Relaxed structures: I4/mmm Pt2Si(112) on I41/amd Zr9S2(110)

6 cells of Pt2Si(112) on 1 of Zr9S2(110), with [11-1] along [1-11]; the film is strained by +1.0% and −3.5% in the plane and +1.6% along its normal. The learned potential PET-MAD placed the film on the substrate, for up to three pairs of terminations. DFT then relaxed up to 6 Å on each side of the interface, with the rest of the substrate held and the rest of the film rigid, and the same atoms of each slab alone.

The slab of I41/amd Zr9S2(110) alone (16 S and 72 Zr atoms), relaxed in r2SCAN+rVV10:
88
Lattice="11.8292 0 0 -3.7353 11.2239 0 0 0 25.92" pbc="T T F"
Zr 10.127 0.195 6.539
Zr -2.023 11.031 6.538
Zr 9.738 3.088 6.704
Zr -1.637 8.139 6.699
Zr 2.969 4.521 7.035
Zr 5.12 6.718 7.04
Zr 7.193 1.231 7.237
Zr 0.889 9.996 7.229
Zr 0.535 2.426 7.788
Zr -0.156 5.579 7.758
Zr 8.25 5.641 7.76
Zr 7.568 8.802 7.782
Zr 5.785 3.94 8.278
Zr 2.307 7.283 8.272
Zr 3.834 1.518 8.47
Zr 4.268 9.699 8.475
S 0.003 0.002 8.554
S 8.183 3.123 8.769
S -0.087 8.107 8.77
S 4.048 5.616 9.138
Zr 9.573 0.997 9.285
Zr -1.478 10.228 9.292
Zr -1.302 3.965 9.799
Zr 9.397 7.26 9.797
Zr 1.829 4.419 9.928
Zr 6.271 6.801 9.929
Zr 6.515 1.472 10.21
Zr 1.584 9.751 10.205
Zr 0.643 1.442 10.713
Zr 7.448 9.781 10.708
Zr 7.757 4.375 11.048
Zr 0.337 6.85 11.049
Zr 4.615 3.941 11.171
Zr 3.478 7.285 11.17
Zr 3.679 1.001 11.706
Zr 4.415 10.223 11.706
S -1.868 5.612 11.896
Zr 9.738 1.508 12.201
S 2.202 3.054 12.201
S 5.892 8.17 12.201
Zr -1.644 9.716 12.201
S 5.915 0 12.507
Zr -0.212 3.807 12.697
Zr 8.306 7.417 12.697
Zr 2.303 5.62 13.216
Zr 5.791 5.604 13.216
Zr 6.386 2.462 13.388
Zr 1.708 8.762 13.388
Zr 1.167 1.033 13.722
Zr 6.926 10.191 13.722
Zr 8.794 4.579 14.14
Zr -0.7 6.645 14.14
Zr 3.573 3.149 14.454
Zr 4.521 8.075 14.454
Zr 4.17 0.022 14.627
Zr 3.924 11.203 14.627
Zr 10.162 1.779 15.179
Zr -2.068 9.445 15.178
S 4.047 5.612 15.353
S 7.74 2.566 15.635
S 0.354 8.658 15.635
Zr 0.17 4.083 15.693
Zr 7.924 7.14 15.692
S 0 0 15.958
Zr 6.278 4.63 16.185
Zr 1.815 6.594 16.185
Zr 5.337 1.693 16.705
Zr 2.756 9.531 16.704
Zr 2.192 1.235 16.803
Zr 5.9 9.989 16.804
Zr 9.333 4.1 17.262
Zr -1.24 7.122 17.262
Zr 3.326 4.148 17.585
Zr 4.768 7.075 17.585
Zr 8.1 1.123 17.736
Zr -0.008 10.101 17.736
Zr 11.223 1.6 18.019
Zr -3.13 9.623 18.017
Zr 0.397 4.771 18.649
Zr 7.698 6.454 18.648
S 5.914 0 18.805
Zr 5.774 4.306 18.995
Zr 2.32 6.917 18.996
S 1.65 2.581 19.09
S 6.442 8.642 19.09
S -1.868 5.611 19.317
Zr 3.956 1.634 19.383
Zr 4.136 9.587 19.383
